Relaxed point defects in TbIrSe3 (Cmcm)

Each is one defect in a periodic cell, named by the atoms that it adds and removes. Nearby atoms may have rearranged, and its site needn't be the most stable one. Unless it was free, the lattice is the bulk crystal's, which may come from another functional.

Tb in place of one Se atom (Ir10Se29Tb11, charge +2, atomic moments summing to 0.9 μB), loosely relaxed in r2SCAN+rVV10:
50
Lattice="1.9642 5.5854 9.2688 1.9642 -5.5854 9.2688 9.821 5.5854 0" pbc="T T T"
Se 3.875 0.939 2.302
Tb 5.83 3.032 2.308
Se 3.943 4.005 4.32
Se 7.88 3.978 4.331
Se 1.947 -1.579 4.357
Ir 3.917 -0.016 4.636
Ir 9.87 5.567 4.6
Se 1.956 1.541 4.821
Se 5.893 1.543 4.948
Tb 3.924 2.461 6.923
Se 5.906 4.594 6.911
Tb 9.869 7.991 6.893
Tb 1.98 -3.147 6.986
Se 3.927 -1.007 6.951
Tb 7.88 2.451 6.978
Se 9.819 4.6 6.999
Se 3.92 -4.037 9.043
Se 1.985 1.519 8.953
Se 5.911 1.556 8.96
Se 7.88 7.119 8.956
Se 9.873 1.587 9.074
Ir 3.949 -0.013 9.249
Ir 5.889 5.585 9.234
Ir 7.88 -0.006 9.323
Ir 9.821 5.546 9.285
Ir 2.019 5.563 9.29
Se 3.923 4.015 9.529
Se 7.805 4.024 9.518
Se 5.9 -1.574 9.557
Se 11.807 4.001 9.577
Se 9.853 9.55 9.567
Tb 3.955 -2.44 11.579
Tb 10.275 0.376 11.583
Se 4.012 0.942 11.561
Se 7.671 1.075 11.583
Tb 5.823 3.247 11.589
Tb 9.693 3.715 11.597
Se 9.796 6.575 11.633
Tb 11.902 8.532 11.585
Se 11.789 3.994 13.598
Se 7.819 4.027 13.678
Ir 3.945 -0.053 13.869
Ir 7.874 0 13.852
Ir 9.822 5.581 13.967
Se 9.867 1.589 14.106
Se 5.895 1.536 14.208
Se 11.823 7.103 14.24
Se 3.931 -1.009 16.162
Tb 7.855 2.449 16.24
Se 9.865 4.567 16.264

Tb in place of one Se atom (Ir10Se29Tb11, charge +4, atomic moments summing to 0.8 μB), loosely relaxed in r2SCAN+rVV10:
50
Lattice="1.9642 5.5854 9.2688 1.9642 -5.5854 9.2688 9.821 5.5854 0" pbc="T T T"
Se 3.84 0.952 2.296
Tb 5.809 3.013 2.308
Se 1.949 -1.564 4.343
Se 3.946 4.017 4.343
Se 7.894 3.963 4.343
Ir 3.916 -0.005 4.629
Ir 5.928 5.575 4.584
Ir 9.893 5.565 4.715
Se 1.952 1.529 4.848
Se 5.899 1.537 4.926
Tb 3.96 2.439 6.922
Se 5.91 4.589 6.912
Tb 9.834 8.027 6.92
Tb 1.998 -3.118 6.958
Se 3.93 -0.987 6.952
Tb 7.838 2.396 6.985
Se 9.772 4.537 6.987
Se 1.992 1.52 8.936
Se 3.916 -4.054 9.017
Se 5.907 1.556 8.988
Se 7.861 7.132 8.953
Se 9.887 1.582 9.063
Ir 2.036 5.561 9.223
Ir 5.883 5.587 9.227
Ir 9.812 5.582 9.222
Ir 3.949 -0.02 9.265
Ir 7.891 0 9.329
Se 5.911 -1.566 9.548
Se 3.924 4.014 9.525
Se 7.806 4.034 9.51
Se 11.792 4.013 9.552
Se 9.853 9.551 9.57
Tb 3.983 -2.35 11.569
Tb 10.222 0.347 11.595
Se 4.028 0.918 11.592
Se 7.667 1.074 11.59
Tb 5.842 3.268 11.59
Tb 9.699 3.709 11.582
Se 9.782 6.555 11.597
Tb 11.896 8.468 11.576
Se 11.799 4.001 13.606
Se 7.825 4.03 13.669
Ir 3.955 -0.023 13.929
Ir 9.83 5.577 13.944
Se 9.874 1.575 14.128
Se 5.915 1.542 14.216
Se 11.821 7.107 14.241
Se 3.93 -1.046 16.187
Tb 7.861 2.474 16.236
Se 9.858 4.597 16.255

Ir in place of one Se atom (Ir11Se29Tb10, charge +1, atomic moments summing to 1.9 μB), relaxed in r2SCAN+rVV10:
50
Lattice="1.9642 5.5854 9.2688 1.9642 -5.5854 9.2688 9.821 5.5854 0" pbc="T T T"
Ir 9.809 5.564 0.066
Se 3.856 0.932 2.306
Tb 5.818 3.085 2.31
Se 1.943 -1.582 4.315
Se 3.884 4.002 4.32
Se 7.826 3.982 4.339
Ir 3.906 -0.019 4.633
Ir 5.888 5.563 4.607
Ir 9.813 5.575 4.567
Se 1.946 1.541 4.892
Se 5.878 1.547 4.931
Tb 1.955 -3.138 6.931
Tb 3.923 2.453 6.949
Tb 7.842 2.461 6.947
Se 5.875 4.592 6.931
Se 9.813 4.61 6.945
Tb 9.827 8.053 6.946
Se 3.91 -0.99 6.951
Se 3.907 -4.051 8.989
Se 9.829 1.546 9.011
Se 1.958 1.55 8.97
Se 5.897 1.55 8.987
Se 7.848 7.128 8.96
Ir 5.871 5.57 9.245
Ir 3.914 -0.002 9.266
Ir 7.851 -0.024 9.292
Ir 9.804 5.572 9.258
Se 7.822 4.013 9.524
Se 11.771 4.021 9.544
Se 5.846 -1.583 9.571
Se 3.908 4.002 9.569
Se 9.788 9.563 9.559
Tb 3.785 -2.623 11.575
Ir 11.228 0.825 11.584
Se 7.978 0.933 11.582
Se 3.95 0.972 11.58
Tb 5.9 3.132 11.58
Tb 9.78 3.309 11.58
Se 9.766 6.551 11.587
Tb 11.764 8.656 11.583
Se 7.827 4.015 13.634
Se 11.769 4.024 13.618
Ir 3.918 -0.004 13.891
Ir 9.804 5.58 13.915
Se 5.898 1.548 14.172
Se 9.833 1.548 14.152
Se 11.78 7.135 14.2
Se 3.948 -0.971 16.212
Tb 7.836 2.481 16.228
Se 9.819 4.593 16.229

Ir in place of one Se atom (Ir11Se29Tb10, charge +3, atomic moments summing to 1.7 μB), loosely relaxed in r2SCAN+rVV10:
50
Lattice="1.9642 5.5854 9.2688 1.9642 -5.5854 9.2688 9.821 5.5854 0" pbc="T T T"
Se 3.998 0.954 2.347
Tb 5.874 3.252 2.341
Se 9.801 6.553 2.325
Se 1.948 -1.563 4.38
Se 3.929 4.028 4.368
Se 7.868 4.034 4.356
Ir 3.907 0.005 4.692
Ir 9.834 5.602 4.68
Se 1.96 1.595 4.961
Se 5.875 1.566 4.955
Tb 1.971 -3.24 6.926
Tb 7.868 2.43 6.924
Se 5.935 4.626 6.949
Se 3.9 -1.009 6.993
Tb 3.972 2.51 6.967
Se 9.847 4.59 6.994
Tb 9.799 7.949 6.992
Se 5.955 1.552 8.943
Se 3.891 -4.015 8.968
Se 1.982 1.424 8.968
Se 9.863 1.563 8.952
Se 7.799 7.142 8.99
Ir 4.033 -0.068 9.223
Ir 9.711 5.526 9.235
Ir 7.902 -0.022 9.252
Ir 5.851 5.574 9.285
Ir 11.774 11.137 9.261
Se 5.953 -1.6 9.515
Se 7.789 4 9.518
Se 3.899 3.999 9.561
Se 9.824 9.565 9.566
Ir 11.786 5.407 10.882
Tb 3.983 -2.545 11.513
Tb 9.743 3.047 11.516
Se 4.074 0.891 11.611
Se 7.739 0.96 11.574
Tb 5.884 3.27 11.596
Se 9.687 6.491 11.613
Tb 11.772 8.757 11.597
Se 11.787 4.301 13.147
Se 7.837 4.033 13.64
Ir 3.973 0.023 13.939
Ir 7.873 0.013 13.896
Ir 9.781 5.609 13.941
Se 5.931 1.576 14.207
Se 9.851 1.592 14.183
Se 11.794 7.177 14.179
Se 3.865 -1.028 16.219
Tb 7.878 2.432 16.2
Se 9.884 4.564 16.205

Ir in place of one Se atom (Ir11Se29Tb10, charge +5), loosely relaxed in r2SCAN+rVV10:
50
Lattice="1.9642 5.5854 9.2688 1.9642 -5.5854 9.2688 9.821 5.5854 0" pbc="T T T"
Tb 5.885 3.25 2.349
Se 9.794 6.547 2.329
Se 4.022 0.933 2.354
Se 1.949 -1.575 4.417
Se 3.942 4.024 4.388
Se 7.87 4.027 4.364
Ir 5.922 5.599 4.64
Ir 3.911 0.002 4.716
Ir 9.838 5.602 4.696
Se 5.874 1.564 4.947
Se 1.962 1.594 4.973
Tb 1.973 -3.335 6.919
Tb 7.856 2.378 6.917
Se 3.951 -0.985 6.971
Tb 3.976 2.542 6.97
Se 5.97 4.645 6.956
Se 9.765 4.615 6.963
Tb 9.789 8.006 6.968
Se 1.975 1.402 8.89
Se 3.894 -4.011 8.98
Se 5.943 1.539 8.98
Se 9.855 1.568 8.962
Se 7.805 7.126 9.012
Ir 4.023 -0.071 9.15
Ir 9.714 5.531 9.153
Ir 7.89 -0.014 9.265
Ir 5.853 5.58 9.283
Ir 11.77 11.149 9.263
Se 5.96 -1.617 9.525
Se 7.781 3.985 9.522
Se 3.892 4.005 9.565
Se 9.826 9.569 9.564
Ir 11.791 5.576 10.892
Tb 9.723 3.032 11.538
Tb 4.015 -2.591 11.553
Se 4.113 0.83 11.603
Se 7.719 0.945 11.592
Tb 5.875 3.287 11.61
Se 9.664 6.434 11.612
Tb 11.773 8.826 11.611
Se 11.794 4.334 13.101
Se 7.838 4.024 13.655
Ir 3.988 0.023 13.932
Ir 9.776 5.601 13.944
Se 5.938 1.573 14.204
Se 9.855 1.598 14.175
Se 11.791 7.171 14.168
Se 3.86 -1.003 16.219
Tb 7.883 2.394 16.195
Se 9.839 4.587 16.219

Ir in place of one Se atom (Ir11Se29Tb10, charge -1), loosely relaxed in r2SCAN+rVV10:
50
Lattice="1.9642 5.5854 9.2688 1.9642 -5.5854 9.2688 9.821 5.5854 0" pbc="T T T"
Se 3.889 1.009 2.314
Tb 5.873 3.116 2.321
Se 9.822 6.537 2.337
Se 1.963 -1.555 4.319
Se 3.924 4.023 4.328
Se 7.859 4.017 4.345
Ir 3.928 0.009 4.638
Ir 5.904 5.588 4.627
Ir 9.829 5.579 4.654
Se 1.968 1.57 4.94
Se 5.901 1.568 4.934
Tb 1.975 -3.128 6.895
Se 5.896 4.616 6.95
Se 3.922 -0.987 6.957
Tb 3.938 2.447 6.966
Tb 7.871 2.457 6.957
Se 9.846 4.586 6.979
Tb 9.834 8.015 6.976
Se 9.933 1.619 8.941
Se 3.834 -3.948 8.962
Se 1.972 1.49 8.985
Se 5.923 1.586 8.953
Se 7.841 7.17 8.975
Ir 3.905 -0.018 9.267
Ir 7.871 0.018 9.272
Ir 1.971 5.552 9.281
Ir 5.888 5.603 9.273
Ir 9.83 5.556 9.283
Ir 11.796 3.822 9.437
Se 7.842 4.051 9.549
Se 5.898 -1.54 9.553
Se 3.937 4.024 9.562
Se 9.8 9.604 9.568
Tb 3.841 -2.401 11.531
Tb 9.9 3.158 11.529
Se 3.923 0.976 11.575
Se 7.887 1.007 11.58
Tb 5.905 3.119 11.574
Se 9.812 6.564 11.582
Tb 11.778 8.703 11.564
Se 7.851 4.037 13.595
Se 11.775 4.032 13.618
Ir 3.93 -0.004 13.899
Ir 9.824 5.594 13.905
Se 5.913 1.556 14.176
Se 9.84 1.568 14.206
Se 11.792 7.148 14.18
Se 3.942 -1.003 16.224
Tb 7.866 2.466 16.219
Se 9.848 4.611 16.225

Ir in place of one Se atom (Ir11Se29Tb10, charge +2, atomic moments summing to 1 μB), relaxed in r2SCAN+rVV10:
50
Lattice="1.9642 5.5854 9.2688 1.9642 -5.5854 9.2688 9.821 5.5854 0" pbc="T T T"
Ir 9.779 5.57 0.111
Se 3.833 0.946 2.306
Tb 5.832 3.047 2.311
Se 1.927 -1.57 4.313
Se 3.892 4 4.328
Se 7.823 3.94 4.369
Ir 9.781 5.579 4.521
Ir 3.895 -0.014 4.627
Ir 5.904 5.543 4.6
Se 1.925 1.543 4.861
Se 5.876 1.539 4.931
Tb 1.964 -3.125 6.914
Se 5.846 4.604 6.935
Se 9.814 4.619 6.919
Tb 9.835 8.06 6.94
Se 3.914 -0.981 6.951
Tb 3.927 2.433 6.958
Tb 7.828 2.459 6.955
Se 3.882 -4.043 9.024
Se 1.964 1.544 8.969
Se 5.917 1.555 9.029
Se 9.825 1.565 8.983
Se 7.845 7.124 8.955
Ir 5.855 5.581 9.248
Ir 9.808 5.572 9.244
Ir 3.926 0.001 9.276
Ir 7.874 -0.042 9.301
Se 7.818 4.023 9.523
Se 11.78 4.023 9.534
Se 9.789 9.524 9.528
Se 5.862 -1.581 9.573
Se 3.889 4.011 9.57
Tb 3.86 -2.499 11.577
Ir 10.875 0.676 11.582
Se 8.27 0.81 11.582
Se 4.004 0.968 11.587
Tb 5.865 3.23 11.579
Tb 9.799 3.378 11.575
Se 9.781 6.54 11.58
Tb 11.769 8.64 11.585
Se 7.823 4.017 13.626
Se 11.781 4.03 13.623
Ir 3.929 0.004 13.902
Ir 9.804 5.576 13.911
Se 5.923 1.554 14.141
Se 9.823 1.562 14.173
Se 11.78 7.133 14.202
Se 3.966 -0.954 16.235
Tb 7.824 2.476 16.24
Se 9.804 4.598 16.226

Ir in place of one Se atom (Ir11Se29Tb10, charge +4, atomic moments summing to 0.9 μB), loosely relaxed in r2SCAN+rVV10:
50
Lattice="1.9642 5.5854 9.2688 1.9642 -5.5854 9.2688 9.821 5.5854 0" pbc="T T T"
Se 4.014 0.943 2.349
Se 9.796 6.555 2.327
Tb 5.883 3.253 2.351
Se 1.943 -1.566 4.391
Se 3.936 4.025 4.377
Se 7.871 4.033 4.357
Ir 3.903 -0.001 4.7
Ir 9.835 5.61 4.688
Se 1.964 1.598 4.966
Se 5.87 1.559 4.956
Tb 1.973 -3.305 6.913
Tb 7.859 2.391 6.92
Se 5.942 4.637 6.949
Se 3.874 -1.019 6.985
Tb 3.98 2.517 6.973
Se 9.774 4.622 6.972
Tb 9.8 7.985 6.98
Se 1.988 1.411 8.933
Se 3.899 -4.017 8.972
Se 5.962 1.55 8.959
Se 9.867 1.571 8.958
Se 7.805 7.133 9.012
Ir 4.038 -0.075 9.188
Ir 9.722 5.53 9.179
Ir 7.909 -0.019 9.271
Ir 5.857 5.579 9.28
Ir 11.778 11.144 9.263
Se 5.973 -1.608 9.521
Se 7.794 3.992 9.51
Se 3.901 4.001 9.562
Se 9.835 9.564 9.572
Ir 11.777 5.508 10.902
Tb 4 -2.558 11.525
Tb 9.729 3.042 11.529
Se 4.095 0.843 11.599
Se 7.723 0.954 11.587
Tb 5.882 3.291 11.601
Se 9.658 6.448 11.613
Tb 11.78 8.782 11.601
Se 11.789 4.314 13.131
Se 7.833 4.029 13.654
Ir 3.982 0.02 13.937
Ir 7.88 0.013 13.9
Ir 9.774 5.602 13.944
Se 5.936 1.576 14.2
Se 9.849 1.602 14.179
Se 11.79 7.174 14.169
Se 3.866 -1.015 16.221
Tb 7.876 2.431 16.197
Se 9.868 4.576 16.218

One Tb vacancy (Ir24Se72Tb23, charge -3), relaxed in r2SCAN+rVV10:
119
Lattice="0 11.1709 9.2688 0 11.1709 -9.2688 -11.7853 0 9.2688" pbc="T T T"
Ir -0.002 11.177 -9.26
Tb -0.021 8.703 -6.952
Se -0.02 12.181 -6.952
Se -1.984 9.611 -4.943
Se -0.017 15.201 -4.926
Ir -3.934 11.168 -4.634
Ir -0.002 11.177 -4.644
Se -1.949 12.738 -4.33
Tb -1.921 8.057 -2.28
Se -3.903 10.181 -2.322
Tb -3.909 13.643 -2.314
Se -1.946 15.777 -2.307
Se -3.904 7.149 -0.298
Se -5.883 12.739 -0.313
Se -1.958 12.734 -0.308
Ir -5.893 5.591 0.004
Ir -1.969 5.577 0.001
Ir -7.855 11.168 0.001
Ir -3.915 11.167 -0.021
Ir -0.002 11.201 -0.018
Ir -1.965 16.754 0.009
Se -3.95 4.027 0.302
Se -0.017 4.029 0.29
Se -9.84 9.611 0.308
Se -5.898 9.609 0.309
Se -1.954 9.623 0.333
Se -7.87 15.197 0.303
Se -3.951 15.197 0.31
Se -0.019 15.197 0.312
Se -1.984 20.782 0.308
Se -3.936 0.985 2.317
Tb -5.912 3.1 2.317
Tb -1.984 3.176 2.317
Se -9.828 6.576 2.317
Se -5.878 6.578 2.316
Se -1.86 6.562 2.317
Tb -7.848 8.704 2.317
Tb -3.802 8.672 2.317
Se -3.949 12.131 2.317
Se -0.02 12.137 2.317
Se -7.887 12.157 2.317
Tb -9.844 14.344 2.317
Tb -5.914 14.274 2.317
Tb -1.979 14.259 2.317
Se -5.948 17.748 2.316
Se -1.996 17.747 2.317
Tb -3.98 19.877 2.317
Se -7.871 4.024 4.323
Se -3.95 4.027 4.331
Se -9.84 9.612 4.326
Se -5.898 9.61 4.324
Se -1.954 9.623 4.301
Se -7.87 15.197 4.331
Se -3.951 15.198 4.324
Se -0.019 15.197 4.322
Se -5.927 20.776 4.325
Ir -9.821 5.581 4.625
Ir -5.893 5.591 4.629
Ir -1.97 5.577 4.633
Ir -7.855 11.169 4.633
Ir -9.816 16.749 4.634
Ir -5.893 16.762 4.629
Ir -1.965 16.755 4.626
Ir -3.915 11.167 4.655
Ir -0.002 11.202 4.652
Se -5.873 1.565 4.945
Se -11.767 7.148 4.931
Se -7.845 7.148 4.942
Se -3.904 7.149 4.932
Se -9.804 12.737 4.94
Se -5.883 12.739 4.947
Se -1.958 12.734 4.941
Se -7.846 18.317 4.932
Se -3.907 18.32 4.941
Tb -7.839 2.471 6.945
Se -9.806 4.605 6.941
Tb -1.921 8.058 6.914
Se -11.768 10.205 6.945
Se -7.845 10.182 6.945
Tb -3.909 13.643 6.948
Se -1.946 15.777 6.942
Tb -9.824 19.231 6.914
Se -5.876 4.613 6.951
Tb -9.824 8.06 6.988
Tb -5.874 8.058 6.95
Se -3.902 10.181 6.956
Tb -11.767 13.63 6.968
Tb -7.839 13.642 6.957
Se -9.806 15.776 6.962
Se -5.876 15.784 6.951
Tb -5.874 19.229 6.952
Se -7.845 21.353 6.957
Se -9.803 1.566 8.963
Se -7.846 7.146 8.971
Se -3.907 7.149 8.962
Se -11.766 7.159 8.957
Se -9.799 12.734 8.961
Se -5.873 12.735 8.957
Se -1.949 12.737 8.964
Se -11.767 18.319 8.973
Se -7.845 18.318 8.961
Ir -7.875 11.164 9.246
Ir -9.816 5.577 9.269
Ir -5.893 5.591 9.273
Ir -3.935 11.167 9.268
Ir -9.821 16.752 9.279
Se -9.875 9.616 9.594
Se -5.928 9.605 9.577
Se -7.871 15.195 9.579
Se -9.986 6.56 11.586
Tb -8.035 8.667 11.586
Se -7.879 12.127 11.585
Tb -9.848 14.259 11.586
Se -9.874 9.616 13.577
Ir -7.874 11.164 13.925
Se -11.766 7.158 14.216
Se -9.798 12.733 14.21
Se -11.768 10.205 16.227
Tb -11.767 13.63 16.203
